Relaxed structures from a DFT study of S on Cu's site at the intrinsic stacking fault on (111) in Cu (Fm-3m)

They can include metastable forms and reference structures, such as a clean host or a free molecule. Learned potentials proposed many of the starting structures, and made any amorphous part.

A guest at one site (Cu131S), relaxed in r2SCAN:
132
Lattice="7.5852 -4.3793 0 0 8.7586 0 0 0 22.7193" pbc="T T T"
Cu 5.057 -2.919 2.054
Cu 1.264 -0.731 2.051
Cu 3.793 -0.73 2.054
Cu 6.321 -0.731 2.054
Cu -0.001 1.46 2.051
Cu 2.529 1.46 2.051
Cu 5.056 1.46 2.054
Cu 3.793 3.649 2.054
Cu 6.32 3.649 2.054
Cu 1.264 3.65 2.054
Cu 0.001 5.839 2.054
Cu 2.528 5.839 2.054
Cu 6.321 -3.65 4.115
Cu 2.529 -1.459 4.115
Cu 5.057 -1.46 4.116
Cu 1.264 0.73 4.111
Cu 3.792 0.729 4.115
Cu 6.321 0.73 4.111
Cu 0 2.92 4.115
Cu 2.528 2.92 4.115
Cu 5.056 2.919 4.116
Cu 1.264 5.11 4.116
Cu 3.793 5.109 4.111
Cu 0 7.299 4.115
Cu 6.319 -2.189 6.174
Cu 2.53 -0.001 6.179
Cu 5.06 -0.001 6.174
Cu 7.584 0.004 6.174
Cu 1.264 2.191 6.179
Cu 3.794 2.191 6.174
Cu 6.318 2.187 6.174
Cu 2.529 4.383 6.174
Cu 5.053 4.378 6.174
Cu 7.584 4.378 6.179
Cu 1.264 6.567 6.174
Cu 3.795 6.566 6.174
Cu 7.572 -2.912 8.224
Cu 3.806 -0.738 8.235
Cu 6.326 -0.73 8.239
Cu 2.542 1.467 8.224
Cu 5.054 1.455 8.239
Cu 7.582 1.464 8.239
Cu 3.787 3.65 8.239
Cu 6.307 3.642 8.235
Cu 1.264 3.665 8.235
Cu 2.531 5.844 8.239
Cu 5.059 5.834 8.239
Cu 1.264 8.014 8.224
Cu 5.059 -1.461 10.318
Cu 7.571 -1.432 10.317
Cu 3.823 0.728 10.317
Cu 6.321 0.73 10.317
Cu 2.542 2.947 10.317
Cu 5.055 2.918 10.318
Cu 7.568 2.894 10.317
Cu 1.264 5.112 10.318
Cu 3.793 5.109 10.317
Cu 6.29 5.107 10.317
Cu 2.545 7.273 10.317
S 1.264 0.73 10.375
Cu 7.569 -2.91 12.421
Cu 3.807 -0.738 12.41
Cu 6.323 -0.729 12.402
Cu 2.544 1.469 12.421
Cu 5.057 1.457 12.402
Cu 7.583 1.461 12.402
Cu 6.306 3.641 12.41
Cu 1.264 3.666 12.41
Cu 3.79 3.651 12.402
Cu 2.531 5.841 12.402
Cu 5.057 5.836 12.402
Cu 1.264 8.011 12.421
Cu 2.532 -1.459 14.468
Cu 5.06 -1.462 14.475
Cu 1.264 0.73 14.468
Cu 3.793 0.727 14.468
Cu 6.321 0.73 14.469
Cu 0.003 2.922 14.468
Cu 2.526 2.922 14.468
Cu 5.053 2.918 14.475
Cu 7.582 2.921 14.468
Cu 1.264 5.113 14.475
Cu 3.793 5.109 14.469
Cu 6.32 5.106 14.468
Cu 6.322 -2.19 16.528
Cu 0 0 16.533
Cu 2.528 0 16.533
Cu 5.056 0.002 16.529
Cu 7.584 -0.002 16.529
Cu 1.264 2.19 16.533
Cu 3.791 2.189 16.528
Cu 6.323 2.19 16.529
Cu 2.529 4.377 16.529
Cu 5.058 4.381 16.529
Cu 1.264 6.57 16.528
Cu 3.791 6.569 16.529
Cu 5.057 -2.918 18.589
Cu 1.264 -0.73 18.594
Cu 3.793 -0.73 18.591
Cu 6.32 -0.731 18.589
Cu 0 1.46 18.594
Cu 2.529 1.46 18.594
Cu 5.056 1.461 18.589
Cu 1.264 3.65 18.591
Cu 3.793 3.649 18.589
Cu 6.321 3.649 18.591
Cu 0.001 5.839 18.589
Cu 2.527 5.839 18.589
Cu 6.321 0.73 20.65
Cu 3.793 5.109 20.65
Cu 6.319 -3.649 20.651
Cu 5.056 -1.459 20.652
Cu 7.584 -1.459 20.651
Cu 1.264 0.73 20.652
Cu 3.794 0.73 20.651
Cu 2.529 2.921 20.651
Cu 5.057 2.92 20.652
Cu 1.264 5.109 20.652
Cu -0.001 7.297 20.651
Cu 2.529 7.297 20.651
Cu 3.792 -2.19 22.713
Cu 6.32 -2.189 22.711
Cu -0.001 0 22.711
Cu 2.529 0 22.711
Cu 5.057 0 22.713
Cu 1.264 2.19 22.711
Cu 3.793 2.19 22.711
Cu 6.321 2.19 22.713
Cu 0 4.379 22.713
Cu 2.529 4.379 22.713
Cu 5.057 4.379 22.713
Cu 1.264 6.568 22.711

A guest at one site (Cu131S), relaxed in r2SCAN:
132
Lattice="7.5852 -4.3793 0 0 8.7586 0 0 0 22.7193" pbc="T T T"
Cu 5.057 -2.92 2.046
Cu 1.264 -0.73 2.05
Cu 3.793 -0.73 2.05
Cu 0 1.46 2.05
Cu 2.528 1.46 2.044
Cu 5.057 1.46 2.05
Cu 1.264 3.65 2.05
Cu 3.793 3.65 2.05
Cu 0 5.839 2.046
Cu 6.32 -0.729 2.051
Cu 6.322 3.65 2.051
Cu 2.528 5.838 2.051
Cu 5.059 -1.463 4.11
Cu 7.581 -1.458 4.108
Cu 1.263 0.729 4.11
Cu 3.794 0.729 4.11
Cu 6.325 0.729 4.11
Cu 2.528 2.921 4.11
Cu 5.061 2.922 4.108
Cu 7.583 2.916 4.11
Cu 1.263 5.113 4.11
Cu 3.794 5.113 4.11
Cu 6.317 5.109 4.11
Cu 2.528 7.294 4.108
Cu 3.795 -2.184 6.178
Cu 6.324 -2.195 6.178
Cu 2.528 -0.015 6.152
Cu 5.07 -0.008 6.166
Cu 1.252 2.197 6.152
Cu 3.805 2.197 6.152
Cu 6.318 2.185 6.178
Cu 0.006 4.379 6.178
Cu 2.528 4.395 6.166
Cu 5.051 4.379 6.178
Cu 7.572 4.372 6.166
Cu 1.262 6.574 6.178
Cu 5.057 -2.92 8.25
Cu 7.557 -2.918 8.248
Cu 3.805 -0.755 8.248
Cu 6.32 -0.729 8.25
Cu 5.085 1.461 8.248
Cu 1.249 3.673 8.248
Cu 3.808 3.673 8.248
Cu 6.322 3.65 8.25
Cu 0 5.839 8.25
Cu 2.528 5.838 8.25
Cu 1.251 8.004 8.248
S 2.528 1.46 8.323
Cu 6.322 -3.644 10.327
Cu 5.052 -1.461 10.327
Cu 7.568 -1.45 10.34
Cu 6.32 0.735 10.327
Cu 5.074 2.93 10.34
Cu 1.26 5.105 10.327
Cu 3.796 5.105 10.327
Cu 0.005 7.297 10.327
Cu 2.528 7.279 10.34
Cu 1.248 0.72 10.354
Cu 3.809 0.72 10.354
Cu 2.528 2.938 10.354
Cu 5.057 -2.92 12.402
Cu 7.584 -2.916 12.403
Cu 3.79 -0.732 12.403
Cu 6.315 -0.726 12.409
Cu 2.528 1.46 12.404
Cu 5.058 1.463 12.403
Cu 1.261 3.648 12.403
Cu 3.796 3.648 12.403
Cu 6.327 3.653 12.409
Cu 0 5.839 12.402
Cu 2.528 5.832 12.409
Cu 1.267 8.026 12.403
Cu 6.323 -3.647 14.468
Cu 2.528 -1.461 14.467
Cu 5.054 -1.459 14.468
Cu 1.264 0.73 14.47
Cu 3.793 0.73 14.47
Cu 6.319 0.732 14.468
Cu -0.001 2.92 14.467
Cu 2.528 2.92 14.47
Cu 5.057 2.92 14.467
Cu 1.263 5.107 14.468
Cu 3.794 5.107 14.468
Cu 0.003 7.299 14.468
Cu 6.321 -2.188 16.526
Cu -0.001 0 16.529
Cu 2.528 -0.001 16.529
Cu 5.057 0 16.529
Cu 7.584 0 16.526
Cu 1.263 2.19 16.529
Cu 3.794 2.19 16.529
Cu 6.321 2.191 16.526
Cu 2.528 4.38 16.529
Cu 5.058 4.379 16.526
Cu 1.265 6.568 16.526
Cu 3.792 6.568 16.526
Cu 5.057 -2.92 18.586
Cu 7.584 -2.919 18.587
Cu 3.793 -0.731 18.587
Cu 6.321 -0.73 18.589
Cu 2.528 1.46 18.588
Cu 5.058 1.46 18.587
Cu 6.321 3.65 18.589
Cu 1.264 3.65 18.587
Cu 3.793 3.65 18.587
Cu 0 5.839 18.586
Cu 2.528 5.839 18.589
Cu 1.264 8.028 18.587
Cu 6.321 -3.649 20.649
Cu 2.528 -1.46 20.647
Cu 5.057 -1.46 20.649
Cu 1.263 0.729 20.646
Cu 3.793 0.729 20.646
Cu 6.321 0.73 20.649
Cu -0.001 2.92 20.647
Cu 2.528 2.92 20.646
Cu 5.057 2.92 20.647
Cu 1.264 5.109 20.649
Cu 3.793 5.109 20.649
Cu 0 7.298 20.649
Cu 6.321 -2.189 22.709
Cu 0.001 0.001 22.708
Cu 2.528 -0.001 22.706
Cu 5.056 0.001 22.708
Cu 7.584 -0.001 22.709
Cu 1.263 2.19 22.706
Cu 3.794 2.19 22.706
Cu 6.321 2.191 22.709
Cu 2.528 4.378 22.708
Cu 5.058 4.379 22.709
Cu 1.265 6.568 22.709
Cu 3.792 6.568 22.709

A guest at one site (Cu131S), relaxed in r2SCAN:
132
Lattice="7.5852 -4.3793 0 0 8.7586 0 0 0 22.7193" pbc="T T T"
Cu 5.054 -2.918 2.044
Cu 1.266 -0.731 2.045
Cu 3.796 -0.73 2.046
Cu 6.319 -0.727 2.046
Cu 0 1.462 2.045
Cu 2.532 1.462 2.044
Cu 5.055 1.457 2.046
Cu 3.789 3.649 2.046
Cu 6.319 3.648 2.045
Cu 1.266 3.653 2.046
Cu 0 5.835 2.044
Cu 2.53 5.836 2.046
Cu 6.307 -3.641 4.088
Cu 2.544 -1.469 4.102
Cu 5.063 -1.459 4.113
Cu 1.278 0.738 4.088
Cu 3.79 0.724 4.113
Cu 6.318 0.735 4.113
Cu 0 2.937 4.102
Cu 2.522 2.92 4.113
Cu 5.041 2.911 4.102
Cu 1.268 5.114 4.113
Cu 3.795 5.104 4.113
Cu 0 7.283 4.088
Cu 3.792 -2.189 6.187
Cu 6.306 -2.165 6.187
S 0 0 6.201
Cu 2.557 0 6.187
Cu 5.057 0 6.187
Cu 1.279 2.214 6.187
Cu 3.793 2.19 6.187
Cu 6.307 2.165 6.187
Cu 0 4.379 6.187
Cu 2.528 4.379 6.187
Cu 5.028 4.38 6.187
Cu 1.278 6.544 6.187
Cu 5.04 -2.91 8.271
Cu 1.279 -0.738 8.286
Cu 3.79 -0.724 8.26
Cu 6.317 -0.735 8.26
Cu 0 1.476 8.286
Cu 2.545 1.469 8.271
Cu 5.063 1.459 8.26
Cu 1.268 3.644 8.26
Cu 6.306 3.641 8.286
Cu 3.795 3.655 8.26
Cu 0 5.82 8.271
Cu 2.522 5.839 8.26
Cu 6.319 -3.648 10.331
Cu 2.531 -1.461 10.333
Cu 5.054 -1.456 10.331
Cu 1.266 0.731 10.331
Cu 3.797 0.73 10.331
Cu 6.319 0.726 10.331
Cu 0 2.923 10.333
Cu 2.531 2.923 10.331
Cu 5.054 2.918 10.333
Cu 1.266 5.105 10.331
Cu 3.788 5.109 10.331
Cu 0 7.296 10.331
Cu 5.057 -2.919 12.398
Cu 1.264 -0.73 12.404
Cu 3.79 -0.728 12.403
Cu 6.321 -0.733 12.403
Cu 0 1.46 12.404
Cu 2.529 1.46 12.398
Cu 5.059 1.461 12.403
Cu 1.264 3.646 12.403
Cu 6.321 3.65 12.404
Cu 3.795 3.651 12.403
Cu 0 5.839 12.398
Cu 2.526 5.84 12.403
Cu 6.32 -3.649 14.467
Cu 2.529 -1.46 14.467
Cu 5.056 -1.461 14.463
Cu 1.265 0.73 14.467
Cu 3.792 0.731 14.463
Cu 6.322 0.729 14.463
Cu 0 2.92 14.467
Cu 2.53 2.919 14.463
Cu 5.057 2.919 14.467
Cu 1.263 5.109 14.463
Cu 3.793 5.111 14.463
Cu 0 7.298 14.467
Cu 3.793 -2.19 16.526
Cu 6.32 -2.189 16.525
Cu 0 0 16.525
Cu 2.53 0 16.525
Cu 5.057 0 16.522
Cu 1.265 2.191 16.525
Cu 3.793 2.19 16.526
Cu 6.321 2.189 16.525
Cu 0 4.379 16.526
Cu 2.528 4.379 16.522
Cu 5.056 4.379 16.525
Cu 1.265 6.568 16.525
Cu 5.056 -2.919 18.583
Cu 1.265 -0.73 18.583
Cu 3.793 -0.729 18.586
Cu 6.32 -0.73 18.586
Cu 0 1.461 18.583
Cu 2.529 1.46 18.583
Cu 5.057 1.459 18.586
Cu 1.265 3.649 18.586
Cu 6.32 3.649 18.583
Cu 3.792 3.65 18.586
Cu 0 5.838 18.583
Cu 2.528 5.838 18.586
Cu 6.32 -3.649 20.642
Cu 2.528 -1.459 20.644
Cu 5.056 -1.46 20.645
Cu 1.265 0.73 20.642
Cu 3.793 0.731 20.645
Cu 6.322 0.729 20.645
Cu 0 2.919 20.644
Cu 2.53 2.919 20.645
Cu 5.058 2.92 20.644
Cu 1.263 5.108 20.645
Cu 3.792 5.11 20.645
Cu 0 7.298 20.642
Cu 3.792 -2.189 22.707
Cu 6.321 -2.189 22.704
Cu 0 0 22.699
Cu 2.529 0 22.704
Cu 5.057 0 22.702
Cu 1.265 2.19 22.704
Cu 3.793 2.19 22.707
Cu 6.321 2.189 22.704
Cu 0 4.378 22.707
Cu 2.528 4.379 22.702
Cu 5.056 4.379 22.704
Cu 1.264 6.569 22.704

A guest at one site (Cu131S), relaxed in r2SCAN:
132
Lattice="7.5852 -4.3793 0 0 8.7586 0 0 0 22.7193" pbc="T T T"
Cu 5.057 -2.92 2.059
Cu 7.557 -2.92 2.059
Cu 3.807 -0.755 2.059
Cu 6.321 -0.73 2.059
S 2.528 1.46 2.058
Cu 5.085 1.46 2.059
Cu 6.321 3.649 2.059
Cu 1.25 3.674 2.059
Cu 3.807 3.674 2.059
Cu 0 5.839 2.059
Cu 2.528 5.839 2.059
Cu 1.25 8.004 2.059
Cu 6.324 -3.644 4.133
Cu 5.051 -1.46 4.133
Cu 7.569 -1.451 4.144
Cu 6.318 0.735 4.133
Cu 5.073 2.929 4.144
Cu 1.261 5.104 4.133
Cu 3.796 5.104 4.133
Cu 0.006 7.298 4.133
Cu 2.528 7.281 4.144
Cu 1.25 0.722 4.158
Cu 3.807 0.722 4.158
Cu 2.528 2.936 4.158
Cu 6.317 -2.19 6.2
Cu 2.528 -0.002 6.201
Cu 5.06 -0.002 6.201
Cu 7.583 0.003 6.2
Cu 1.262 2.191 6.201
Cu 3.794 2.191 6.201
Cu 6.325 2.19 6.2
Cu 2.528 4.383 6.201
Cu 5.059 4.382 6.2
Cu 7.582 4.378 6.201
Cu 1.262 6.566 6.2
Cu 3.794 6.566 6.2
Cu 5.057 -2.92 8.263
Cu 1.264 -0.73 8.26
Cu 3.793 -0.73 8.26
Cu 6.322 -0.73 8.257
Cu 0 1.46 8.26
Cu 2.528 1.46 8.266
Cu 5.057 1.46 8.26
Cu 1.264 3.65 8.26
Cu 3.793 3.65 8.26
Cu 6.32 3.649 8.257
Cu 0 5.839 8.263
Cu 2.528 5.84 8.257
Cu 2.528 -1.46 10.324
Cu 5.058 -1.459 10.323
Cu 1.263 0.729 10.326
Cu 3.794 0.729 10.326
Cu 6.321 0.729 10.323
Cu 0 2.92 10.324
Cu 2.528 2.921 10.326
Cu 5.057 2.92 10.324
Cu 7.584 2.92 10.323
Cu 1.265 5.11 10.323
Cu 3.792 5.11 10.323
Cu 6.321 5.108 10.323
Cu 5.057 -2.92 12.393
Cu 7.584 -2.919 12.394
Cu 3.793 -0.731 12.394
Cu 6.32 -0.73 12.396
Cu 2.528 1.46 12.394
Cu 5.058 1.46 12.394
Cu 6.322 3.65 12.396
Cu 1.263 3.65 12.394
Cu 3.793 3.65 12.394
Cu 0 5.839 12.393
Cu 2.528 5.838 12.396
Cu 1.264 8.028 12.394
Cu 6.321 -3.649 14.459
Cu 2.528 -1.461 14.456
Cu 5.056 -1.46 14.459
Cu 1.264 0.729 14.456
Cu 3.793 0.729 14.456
Cu 6.321 0.731 14.459
Cu -0.001 2.92 14.456
Cu 2.528 2.92 14.456
Cu 5.058 2.92 14.456
Cu 1.263 5.109 14.459
Cu 3.793 5.109 14.459
Cu 0.001 7.298 14.459
Cu 6.321 -2.188 16.518
Cu 0.001 0 16.517
Cu 2.528 -0.001 16.514
Cu 5.056 0 16.517
Cu 7.584 0 16.518
Cu 1.263 2.19 16.514
Cu 3.794 2.19 16.514
Cu 6.321 2.191 16.518
Cu 2.528 4.378 16.517
Cu 5.058 4.379 16.518
Cu 1.265 6.568 16.518
Cu 3.792 6.568 16.518
Cu 5.057 -2.92 18.574
Cu 1.264 -0.73 18.576
Cu 3.793 -0.73 18.576
Cu 6.32 -0.729 18.58
Cu 0 1.46 18.576
Cu 2.528 1.46 18.57
Cu 5.057 1.46 18.576
Cu 1.264 3.65 18.576
Cu 3.793 3.65 18.576
Cu 6.322 3.65 18.58
Cu 0 5.839 18.574
Cu 2.528 5.838 18.58
Cu 5.059 -1.463 20.637
Cu 7.582 -1.458 20.636
Cu 1.262 0.729 20.636
Cu 3.794 0.729 20.636
Cu 6.325 0.73 20.637
Cu 2.528 2.922 20.636
Cu 5.06 2.921 20.636
Cu 7.583 2.916 20.637
Cu 1.262 5.112 20.637
Cu 3.794 5.112 20.637
Cu 6.317 5.109 20.637
Cu 2.528 7.295 20.636
Cu 3.796 -2.185 22.705
Cu 6.324 -2.195 22.705
Cu 2.528 -0.017 22.679
Cu 5.073 -0.009 22.693
Cu 1.25 2.198 22.679
Cu 3.807 2.198 22.679
Cu 6.318 2.184 22.705
Cu 0.006 4.38 22.705
Cu 2.528 4.398 22.693
Cu 5.051 4.38 22.705
Cu 7.569 4.37 22.693
Cu 1.261 6.574 22.705

A guest at one site (Cu131S), relaxed in r2SCAN:
132
Lattice="7.5852 -4.3793 0 0 8.7586 0 0 0 22.7193" pbc="T T T"
Cu 5.041 -2.91 2.08
Cu 1.279 -0.738 2.094
Cu 3.79 -0.724 2.069
Cu 6.317 -0.735 2.069
Cu 0 1.476 2.094
Cu 2.544 1.469 2.08
Cu 5.063 1.459 2.069
Cu 1.268 3.644 2.069
Cu 6.307 3.641 2.094
Cu 3.795 3.655 2.069
Cu 0 5.821 2.08
Cu 2.522 5.839 2.069
Cu 6.319 -3.648 4.137
Cu 2.531 -1.462 4.137
Cu 5.055 -1.457 4.136
Cu 1.266 0.731 4.137
Cu 3.796 0.73 4.136
Cu 6.319 0.727 4.136
Cu 0 2.923 4.137
Cu 2.53 2.923 4.136
Cu 5.054 2.918 4.137
Cu 1.266 5.106 4.136
Cu 3.789 5.109 4.136
Cu 0 7.297 4.137
Cu 3.793 -2.19 6.194
Cu 6.321 -2.189 6.197
Cu 0 0 6.202
Cu 2.529 0 6.197
Cu 5.057 0 6.2
Cu 1.264 2.19 6.197
Cu 3.792 2.189 6.194
Cu 6.321 2.189 6.197
Cu 0 4.38 6.194
Cu 2.528 4.379 6.2
Cu 5.056 4.379 6.197
Cu 1.265 6.569 6.197
Cu 5.057 -2.92 8.256
Cu 1.265 -0.731 8.258
Cu 3.793 -0.731 8.255
Cu 6.322 -0.729 8.255
Cu 0 1.461 8.258
Cu 2.528 1.459 8.256
Cu 5.056 1.46 8.255
Cu 3.793 3.648 8.255
Cu 6.32 3.649 8.258
Cu 1.263 3.65 8.255
Cu 0 5.84 8.256
Cu 2.529 5.84 8.255
Cu 6.32 -3.649 10.321
Cu 2.529 -1.46 10.321
Cu 5.057 -1.459 10.319
Cu 1.265 0.73 10.321
Cu 3.793 0.729 10.319
Cu 6.32 0.73 10.319
Cu 0 2.921 10.321
Cu 2.528 2.92 10.319
Cu 5.056 2.919 10.321
Cu 1.265 5.109 10.319
Cu 3.792 5.109 10.319
Cu 0 7.298 10.321
Cu 5.056 -2.919 12.389
Cu 1.265 -0.73 12.389
Cu 3.793 -0.729 12.391
Cu 6.32 -0.73 12.391
Cu 0 1.46 12.389
Cu 2.529 1.46 12.389
Cu 5.057 1.459 12.391
Cu 1.265 3.65 12.391
Cu 3.792 3.65 12.391
Cu 6.32 3.649 12.389
Cu 0 5.838 12.389
Cu 2.528 5.838 12.391
Cu 6.32 -3.649 14.451
Cu 2.528 -1.459 14.454
Cu 5.056 -1.46 14.455
Cu 1.265 0.731 14.451
Cu 3.793 0.731 14.455
Cu 6.322 0.729 14.455
Cu 0 2.919 14.454
Cu 2.529 2.919 14.455
Cu 5.057 2.92 14.454
Cu 1.263 5.109 14.455
Cu 3.793 5.11 14.455
Cu 0 7.298 14.451
Cu 3.792 -2.189 16.516
Cu 6.321 -2.189 16.513
Cu 0 0 16.507
Cu 2.529 0 16.513
Cu 5.057 0 16.51
Cu 1.265 2.19 16.513
Cu 3.793 2.19 16.516
Cu 6.321 2.189 16.513
Cu 0 4.378 16.516
Cu 2.528 4.379 16.51
Cu 5.056 4.379 16.513
Cu 1.264 6.568 16.513
Cu 5.054 -2.918 18.572
Cu 1.266 -0.731 18.573
Cu 3.796 -0.73 18.574
Cu 6.319 -0.727 18.574
Cu 0 1.462 18.573
Cu 2.531 1.462 18.572
Cu 5.055 1.457 18.574
Cu 3.789 3.649 18.574
Cu 6.319 3.648 18.573
Cu 1.266 3.653 18.574
Cu 0 5.836 18.572
Cu 2.53 5.836 18.574
Cu 6.307 -3.641 20.615
Cu 2.544 -1.469 20.629
Cu 5.063 -1.459 20.641
Cu 1.279 0.738 20.615
Cu 3.79 0.724 20.641
Cu 6.317 0.735 20.641
Cu 0 2.938 20.629
Cu 2.522 2.92 20.641
Cu 5.041 2.91 20.629
Cu 1.268 5.114 20.641
Cu 3.795 5.104 20.641
Cu 0 7.282 20.615
Cu 3.793 -2.19 22.714
Cu 6.307 -2.165 22.714
S 0 0 22.714
Cu 2.557 0 22.714
Cu 5.057 0 22.714
Cu 1.278 2.214 22.714
Cu 3.793 2.19 22.714
Cu 6.307 2.165 22.714
Cu 0 4.379 22.714
Cu 2.528 4.379 22.714
Cu 5.028 4.379 22.714
Cu 1.278 6.544 22.714
